Relaxed crystal structures

YWO4Br (P-1), relaxed in HSE06:
{"group": "P-1", "cell": {"a": 7.002, "b": 7.27, "c": 10.912, "alpha": 102.76, "beta": 108.32, "gamma": 95.06}, "sites": [["Y", "2i", 0.1249, 0.3373, 0.2338], ["Y", "2i", 0.1721, 0.0953, 0.7297], ["W", "2i", 0.2223, 0.8182, 0.134], ["W", "2i", 0.2686, 0.5794, 0.6264], ["O", "2i", 0.0942, 0.0096, 0.189], ["O", "2i", 0.1524, 0.628, 0.1959], ["O", "2i", 0.1588, 0.7721, 0.7024], ["O", "2i", 0.1476, 0.7428, 0.9591], ["O", "2i", 0.1668, 0.4996, 0.4497], ["O", "2i", 0.2253, 0.3883, 0.6943], ["O", "2i", 0.4672, 0.3539, 0.3292], ["O", "2i", 0.4882, 0.8905, 0.2023], ["Br", "2i", 0.2339, 0.983, 0.4781], ["Br", "2i", 0.3092, 0.2754, 0.0133]]}

LiYF4 (I41/a), relaxed in HSE06:
{"group": "I4_1/a", "origin": 2, "cell": {"a": 5.176, "c": 10.744}, "sites": [["Li", "4a", 0, 0.25, 0.125], ["Y", "4b", 0, 0.25, 0.625], ["F", "16f", 0.1644, 0.0322, 0.7943]]}

Y2CS (P63/mmc), relaxed in HSE06:
{"group": "P6_3/mmc", "cell": {"a": 3.701, "c": 12.874}, "sites": [["Y", "4f", "1/3", "2/3", 0.1036], ["C", "2a", 0, 0, 0], ["S", "2d", "1/3", "2/3", 0.75]]}
